Relaxed crystal structures

ZrSnO4 (P2/c), relaxed in HSEsol:
{"group": "P2/c", "cell": {"a": 4.837, "b": 5.675, "c": 5.197, "beta": 91.7}, "sites": [["Zr", "2f", 0.5, 0.6792, 0.25], ["Sn", "2e", 0, 0.1689, 0.25], ["O", "4g", 0.2723, 0.3935, 0.4164], ["O", "4g", 0.2255, 0.1051, 0.9293]]}
